Relaxed structures: R-3m Sb(0001) on Pm-3m RuAl(110)

4 cells of Sb(0001) on 5 of RuAl(110), with [1-210] along [1-10]; the film is strained by −0.7% and −2.7% in the plane and +2.2% along its normal. The learned potential PET-MAD placed the film on the substrate, for up to three pairs of terminations. DFT then relaxed up to 6 Å on each side of the interface, with the rest of the substrate held and the rest of the film rigid, and the same atoms of each slab alone.

The interface (Al30Ru30Sb32), relaxed in r2SCAN+rVV10:
92
Lattice="0 4.2124 0 -14.8932 0 0 0 0 40.32" pbc="T T F"
Ru -14.89 2.103 7.174
Ru -11.911 2.103 7.174
Ru -8.933 2.103 7.174
Ru -5.954 2.103 7.174
Ru -2.975 2.103 7.174
Al -13.401 4.21 7.207
Al -10.422 4.21 7.207
Al -7.444 4.21 7.207
Al -4.465 4.21 7.207
Al -1.486 4.21 7.207
Al -13.402 2.102 9.246
Al -10.423 2.102 9.246
Al -7.445 2.102 9.246
Al -4.466 2.102 9.246
Al -1.487 2.102 9.246
Ru -14.891 4.208 9.28
Ru -11.913 4.208 9.28
Ru -8.934 4.208 9.28
Ru -5.955 4.208 9.28
Ru -2.977 4.208 9.28
Ru -14.892 2.105 11.349
Ru -11.913 2.105 11.349
Ru -8.934 2.105 11.349
Ru -5.956 2.105 11.349
Ru -2.977 2.105 11.349
Al -13.403 4.211 11.365
Al -10.424 4.211 11.365
Al -7.445 4.211 11.365
Al -4.467 4.211 11.365
Al -1.488 4.211 11.365
Ru -8.94 0.003 13.457
Ru -2.977 0.001 13.474
Ru -0.001 0 13.462
Al -13.399 2.104 13.453
Al -10.429 2.105 13.452
Al -7.452 2.107 13.452
Al -4.462 2.104 13.452
Al -1.489 2.108 13.45
Ru -11.912 4.208 13.459
Ru -5.954 4.211 13.464
Al -7.454 0.009 15.55
Ru -14.89 2.111 15.533
Ru -11.91 2.085 15.546
Ru -8.949 2.12 15.54
Ru -5.959 2.109 15.536
Ru -2.976 2.108 15.55
Al -4.463 0 15.6
Al -1.49 0.004 15.596
Al -13.397 4.203 15.557
Al -10.426 4.208 15.572
Al -4.461 2.06 17.53
Al -1.488 2.152 17.541
Al -13.408 2.082 17.582
Al -10.427 2.097 17.609
Al -7.458 2.129 17.552
Ru -8.896 0.034 17.697
Ru 0.001 0.014 17.696
Ru -11.926 4.172 17.696
Ru -5.969 4.183 17.705
Ru -2.989 0.013 17.865
Sb -1.258 0.513 19.907
Sb -4.622 3.653 19.909
Sb -8.517 0.739 20.139
Sb -12.247 3.413 20.143
Sb -6.012 1.393 21.496
Sb -13.585 1.25 21.668
Sb -2.274 2.724 21.693
Sb -9.826 2.889 21.72
Sb -11.221 0.998 23.895
Sb -3.727 0.969 23.95
Sb -7.445 3.097 23.948
Sb -0.018 3.112 23.921
Sb -8.708 0.99 25.514
Sb -1.262 0.99 25.514
Sb -12.432 3.096 25.514
Sb -4.985 3.096 25.514
Sb -13.665 0.989 27.824
Sb -6.218 0.989 27.824
Sb -9.941 3.095 27.824
Sb -2.495 3.095 27.824
Sb -11.191 0.993 29.351
Sb -3.744 0.993 29.351
Sb -7.468 3.099 29.351
Sb -0.021 3.099 29.351
Sb -8.735 0.992 31.719
Sb -1.288 0.992 31.719
Sb -12.458 3.098 31.719
Sb -5.011 3.098 31.719
Sb -13.711 0.992 33.254
Sb -6.264 0.992 33.254
Sb -9.987 3.098 33.254
Sb -2.541 3.098 33.254

The strained slab of R-3m Sb(0001) alone (Sb32), relaxed in r2SCAN+rVV10:
32
Lattice="0 4.2124 0 -14.8932 0 0 0 0 26.88" pbc="T T F"
Sb -8.609 0.993 6.832
Sb -1.159 0.994 6.828
Sb -12.332 3.1 6.831
Sb -4.883 3.1 6.832
Sb -13.587 0.994 8.376
Sb -6.141 0.994 8.375
Sb -9.865 3.1 8.376
Sb -2.414 3.1 8.375
Sb -11.153 0.992 10.749
Sb -3.705 0.992 10.748
Sb -14.876 3.098 10.749
Sb -7.429 3.098 10.748
Sb -8.69 0.993 12.289
Sb -1.243 0.993 12.289
Sb -12.413 3.099 12.289
Sb -4.967 3.099 12.289
Sb -13.646 0.992 14.599
Sb -6.2 0.992 14.599
Sb -9.923 3.098 14.599
Sb -2.476 3.098 14.599
Sb -11.173 0.996 16.126
Sb -3.726 0.996 16.126
Sb -7.449 3.102 16.126
Sb -0.003 3.102 16.126
Sb -8.716 0.994 18.494
Sb -1.27 0.994 18.494
Sb -12.44 3.101 18.494
Sb -4.993 3.101 18.494
Sb -13.692 0.995 20.029
Sb -6.246 0.995 20.029
Sb -9.969 3.101 20.029
Sb -2.522 3.101 20.029
